Relaxed surfaces of La2Co3 (Cmce)

Miller indices refer to the conventional cell with roughly a = 4.9 Å, b = 10.4 Å, c = 7.8 Å. A slab's termination, or an adsorbate's site, needn't be the most stable one. Unless it was free, the lattice is the bulk crystal's, which may come from another functional.

A (010) slab (12 Co and 8 La atoms), relaxed in r2SCAN:
20
Lattice="4.8065 0 0 -0.0001 7.9515 0 0 0 24.1487" pbc="T T F"
La 0 0.355 7.778
La 2.403 3.62 7.778
Co 1.202 5.964 9.016
Co 3.605 5.964 9.016
Co 0 3.979 9.538
Co 2.403 7.948 9.538
Co 1.202 1.988 9.976
Co 3.605 1.988 9.976
La 2.403 4.622 11.161
La 0 7.305 11.161
La 2.403 0.647 12.991
La 0 3.329 12.991
Co 1.202 5.964 14.176
Co 3.605 5.964 14.176
Co 0 0.004 14.615
Co 2.403 3.972 14.615
Co 1.202 1.988 15.137
Co 3.605 1.988 15.137
La 0 4.331 16.375
La 2.403 7.596 16.375
